Relaxed surfaces of AlP (Iba2)

Miller indices refer to the conventional cell with roughly a = 23.9 Å, b = 6.7 Å, c = 6.3 Å. A slab's termination, or an adsorbate's site, needn't be the most stable one. Unless it was free, the lattice is the bulk crystal's, which may come from another functional.

A (100) slab (12 Al and 12 P atoms), relaxed in r2SCAN:
24
Lattice="6.3459 0 0 0 6.7962 0 0 0 23.4376" pbc="T T F"
P 2.38 1.205 6.769
P 5.553 5.591 6.769
Al 0.204 0.777 7.36
Al 3.377 6.019 7.36
Al 3.116 2.24 8.753
P 5.515 2.288 8.826
P 2.342 4.508 8.826
Al 6.289 4.556 8.753
P 2.344 1.122 10.733
P 5.517 5.674 10.733
Al 6.299 1.142 10.78
Al 3.126 5.655 10.78
Al 3.126 2.256 12.658
P 5.517 2.276 12.704
P 2.344 4.521 12.704
Al 6.299 4.54 12.658
P 2.342 1.11 14.611
P 5.515 5.686 14.611
Al 6.289 1.158 14.684
Al 3.116 5.638 14.684
Al 3.377 2.621 16.078
Al 0.204 4.175 16.078
P 5.553 2.193 16.669
P 2.38 4.603 16.669

A (110) slab (24 Al and 24 P atoms), relaxed in r2SCAN:
48
Lattice="6.3459 0 0 3.173 12.2279 0 0 0 26.5845" pbc="T T F"
P 5.588 4.083 6.882
Al 3.403 4.379 7.505
P 2.394 6.444 7.505
Al 6.573 5.852 7.988
P 2.326 2.583 8.49
P 5.619 10.572 8.458
Al 6.278 2.712 8.659
P 5.486 0.482 9.097
Al 3.457 10.716 9.099
Al 3.091 0.433 9.3
Al 3.136 6.903 9.691
P 5.534 6.947 9.795
Al 6.308 9.179 10.227
P 2.359 9.067 10.333
Al 3.113 3.227 10.697
P 5.494 3.302 10.87
Al 6.291 1.115 11.299
P 2.356 5.377 11.367
P 2.319 1.135 11.47
Al 6.329 5.421 11.463
P 5.539 9.72 12.448
Al 3.156 9.692 12.5
P 8.693 11.874 12.988
Al 6.321 11.879 13.084
Al 3.148 6.015 13.5
P 5.52 6.02 13.596
P 2.366 8.174 14.136
Al 6.329 8.202 14.085
Al 6.329 0.245 15.122
P 2.319 4.531 15.115
P 2.356 0.289 15.217
Al 6.291 4.551 15.286
P 5.494 2.364 15.715
Al 3.113 2.439 15.887
P 5.532 8.827 16.251
Al 3.135 8.715 16.357
P 8.707 10.947 16.79
Al 6.309 10.991 16.893
Al 3.091 5.233 17.284
P 5.486 5.184 17.488
Al 6.63 7.178 17.485
Al 6.278 2.954 17.926
P 2.326 3.083 18.094
P 2.446 7.322 18.127
Al 3.4 12.042 18.597
Al 3.403 1.287 19.079
P 5.567 11.45 19.079
P 5.588 1.583 19.702

A (010) slab (48 Al and 48 P atoms), relaxed in r2SCAN:
96
Lattice="6.3459 0 0 0 23.4925 0 0 0 25.4518" pbc="T T F"
P 5.637 8.747 6.877
P 2.464 14.746 6.877
P 5.533 1.092 7
P 5.639 4.907 6.95
P 2.466 18.586 6.95
P 2.36 22.4 7
Al 3.348 0.886 7.519
Al 3.477 8.739 7.517
Al 0.304 14.753 7.517
Al 0.175 22.606 7.519
Al 3.487 4.873 7.586
Al 0.314 18.62 7.586
P 2.327 10.661 8.047
P 5.5 12.832 8.047
Al 6.248 6.843 8.147
Al 3.075 16.65 8.147
P 2.336 2.924 8.168
Al 6.279 2.996 8.164
P 2.337 6.811 8.22
Al 6.279 10.533 8.243
Al 3.106 12.96 8.243
P 5.51 16.681 8.22
Al 3.106 20.497 8.164
P 5.509 20.568 8.168
Al 3.121 10.653 10.336
Al 6.294 12.84 10.336
Al 3.153 3 10.426
P 5.525 2.975 10.441
P 2.352 20.517 10.441
Al 6.326 20.493 10.426
Al 3.152 6.84 10.493
P 5.534 6.842 10.464
P 5.494 10.624 10.518
P 2.321 12.868 10.518
P 2.361 16.65 10.464
Al 6.325 16.653 10.493
P 2.311 1.108 11.505
P 5.484 22.385 11.505
P 2.345 4.905 11.599
Al 6.302 4.902 11.594
Al 6.318 8.746 11.649
P 2.344 8.786 11.575
Al 3.145 14.747 11.649
P 5.517 14.706 11.575
Al 3.129 18.59 11.594
P 5.518 18.588 11.599
Al 6.282 1.129 11.69
Al 3.109 22.363 11.69
Al 3.109 1.129 13.762
Al 3.145 8.746 13.803
Al 6.318 14.747 13.803
Al 6.282 22.363 13.762
P 5.484 1.108 13.947
Al 3.129 4.902 13.858
P 5.518 4.905 13.853
P 5.517 8.786 13.877
P 2.344 14.706 13.877
P 2.345 18.588 13.853
Al 6.302 18.59 13.858
P 2.311 22.385 13.947
P 2.321 10.624 14.934
P 5.494 12.868 14.934
P 2.352 2.975 15.011
Al 6.326 3 15.026
P 2.361 6.842 14.988
Al 6.325 6.84 14.959
P 5.534 16.65 14.988
Al 3.152 16.653 14.959
Al 3.153 20.493 15.026
P 5.525 20.517 15.011
Al 6.294 10.653 15.116
Al 3.121 12.84 15.116
P 5.51 6.811 17.231
Al 3.106 10.533 17.209
Al 6.279 12.96 17.209
P 2.337 16.681 17.231
P 5.509 2.924 17.284
Al 3.106 2.996 17.288
Al 3.075 6.843 17.305
Al 6.248 16.65 17.305
Al 6.279 20.497 17.288
P 2.336 20.568 17.284
P 5.5 10.661 17.404
P 2.327 12.832 17.404
Al 0.175 0.886 17.932
Al 0.314 4.873 17.866
Al 0.304 8.739 17.935
Al 3.477 14.753 17.935
Al 3.487 18.62 17.866
Al 3.348 22.606 17.932
P 2.36 1.092 18.452
P 2.466 4.907 18.502
P 5.639 18.586 18.502
P 5.533 22.4 18.452
P 2.464 8.747 18.575
P 5.637 14.746 18.575

A (510) slab (36 Al and 36 P atoms), relaxed in r2SCAN:
72
Lattice="6.3459 0 0 3.173 20.6556 0 0 0 24.8762" pbc="T T F"
P 2.497 5.139 6.669
P 2.437 9.166 7.183
Al 6.704 5.301 7.412
P 2.444 13.06 7.611
Al 3.064 7.057 8.02
Al 6.677 9.142 7.962
P 8.789 16.934 7.988
P 5.604 0.091 8.275
P 5.496 7.171 8.253
Al 6.657 13.026 8.31
Al 3.071 10.976 8.554
Al 3.094 4.135 8.742
P 5.491 11.022 8.701
Al 6.648 16.901 8.66
P 5.499 3.891 8.822
Al 3.458 0.111 8.958
Al 3.054 14.887 8.984
P 5.489 14.912 9.079
Al 3.051 18.753 9.356
P 5.486 18.782 9.443
Al 6.297 1.831 9.67
P 2.342 2.036 9.661
Al 6.278 5.789 10.097
P 2.322 5.97 10.083
P 2.31 10.816 10.805
Al 6.286 10.975 10.953
P 2.338 14.742 11.28
Al 6.321 14.798 11.346
P 8.688 18.612 11.658
Al 6.308 18.673 11.713
P 5.515 1.815 11.946
Al 3.124 1.91 11.935
Al 3.068 12.667 12.117
P 5.453 12.821 12.23
P 5.478 5.738 12.293
Al 3.096 5.802 12.291
P 5.453 9.54 12.646
Al 3.096 16.559 12.585
P 5.478 16.624 12.583
Al 3.068 9.694 12.759
P 5.515 20.546 12.93
Al 9.47 20.451 12.941
P 2.342 3.749 13.218
Al 6.308 3.688 13.164
Al 6.321 7.564 13.53
P 2.337 7.619 13.597
Al 6.286 11.386 13.923
P 2.31 11.545 14.072
P 8.667 16.391 14.793
Al 6.277 16.572 14.779
P 8.688 20.325 15.215
Al 6.297 20.531 15.206
P 5.486 3.58 15.433
Al 3.051 3.608 15.52
P 5.488 7.449 15.797
Al 0.285 1.594 15.919
Al 3.053 7.475 15.893
Al 3.093 18.226 16.135
P 5.498 18.47 16.054
Al 6.647 5.46 16.216
P 5.491 11.34 16.175
Al 3.07 11.385 16.322
P 2.431 1.615 16.601
Al 6.657 9.335 16.567
P 5.496 15.19 16.624
P 2.443 5.428 16.888
Al 6.676 13.22 16.913
Al 3.064 15.304 16.856
P 2.444 9.301 17.265
Al 6.705 17.061 17.464
P 2.436 13.195 17.694
P 8.843 17.222 18.207
